Relaxed structures from a DFT study of the aqueous cleavage of the Si-O bond of Si(CH3)3-OSiH3 (a cluster model of a low-k organosilicate) by NH2OH (by its O); 3 further explicit waters

They can include metastable forms and fragments. Learned potentials proposed many of the starting structures.

The reactants' complex (3 C, 21 H, 1 N, 5 O and 2 Si atoms, singlet), relaxed in B3LYP-D4 in a continuum of water:
32
pbc="F F F"
C 0.576 2.853 -1.235
Si 0.327 1.779 0.265
C -1.472 1.414 0.558
C 1.138 2.504 1.776
O 1.07 0.288 -0.055
Si 2.645 -0.204 -0.232
O -2.988 -1.654 -1.01
N -2.849 -1.919 0.386
O -0.465 -1.358 -1.972
O -0.231 -1.987 1.314
O 0.611 -3.608 -0.731
H 0.126 2.391 -2.128
H 1.648 3.016 -1.434
H 0.106 3.839 -1.085
H -1.611 0.756 1.431
H -1.93 0.928 -0.318
H -2.014 2.355 0.749
H 0.672 3.47 2.032
H 1.028 1.832 2.643
H 2.213 2.681 1.61
H 3.541 0.975 -0.288
H 3.017 -1.062 0.917
H 2.758 -0.982 -1.487
H -2.062 -1.533 -1.346
H -3.385 -1.19 0.867
H -3.349 -2.796 0.556
H -0.048 -2.206 -1.69
H -0.026 -0.697 -1.403
H 0.161 -1.164 0.97
H -1.18 -1.955 0.995
H 1.578 -3.659 -0.751
H 0.393 -3.107 0.096

The products' complex (3 C, 21 H, 1 N, 5 O and 2 Si atoms, singlet), relaxed in B3LYP-D4 in a continuum of water:
32
pbc="F F F"
C 0.556 1.268 0.866
Si 0.788 1.193 -0.978
C 2.449 1.85 -1.492
C -0.618 2.007 -1.887
O -2.188 -0.994 0.5
Si -3.489 0.021 0.467
O 0.879 -0.439 -1.486
N -0.329 -1.209 -1.426
O 1.835 -1.865 2.472
O 2.773 -2.053 -0.15
O -0.895 -1.97 2.697
H -0.368 0.762 1.183
H 1.405 0.799 1.388
H 0.496 2.321 1.19
H 3.264 1.287 -1.008
H 2.585 1.79 -2.583
H 2.542 2.907 -1.191
H -1.591 1.557 -1.633
H -0.48 1.931 -2.978
H -0.667 3.076 -1.622
H -3.1 1.416 0.798
H -4.447 -0.471 1.483
H -4.128 0.019 -0.875
H -1.489 -0.988 -0.238
H -0.008 -2.172 -1.283
H -0.72 -1.188 -2.374
H 2.077 -0.984 2.793
H 0.847 -1.892 2.532
H 2.43 -1.992 0.771
H 2.18 -1.469 -0.663
H -1.202 -2.881 2.817
H -1.388 -1.634 1.909

An intermediate (3 C, 21 H, 1 N, 5 O and 2 Si atoms, singlet), relaxed in B3LYP-D4 in a continuum of water:
32
pbc="F F F"
C 1.083 1.309 0.497
Si -0.149 0.48 -0.648
C 0.464 -0.609 -2.06
C -1.929 1.105 -0.683
O -0.51 -0.881 0.506
Si -1.685 -2.028 0.474
O 0.366 2.156 -1.951
N -0.25 2.184 -3.191
O 2.357 -1.224 3.572
O -0.214 -0.339 3.208
O 1.967 -2.254 0.963
H 0.555 1.697 1.384
H 1.626 2.141 0.03
H 1.817 0.57 0.856
H 0.648 -1.642 -1.73
H 1.397 -0.215 -2.493
H -0.283 -0.659 -2.872
H -2.595 0.365 -1.16
H -2.08 2.069 -1.19
H -2.278 1.224 0.357
H -1.998 -2.446 -0.918
H -1.219 -3.213 1.236
H -2.94 -1.535 1.101
H 0.082 1.426 -3.811
H -0.062 3.076 -3.673
H -1.279 2.092 -3.121
H 1.451 -0.829 3.516
H 2.961 -0.467 3.569
H -0.348 0.607 3.368
H -0.298 -0.444 2.23
H 1.135 -1.774 0.77
H 2.207 -1.944 1.862
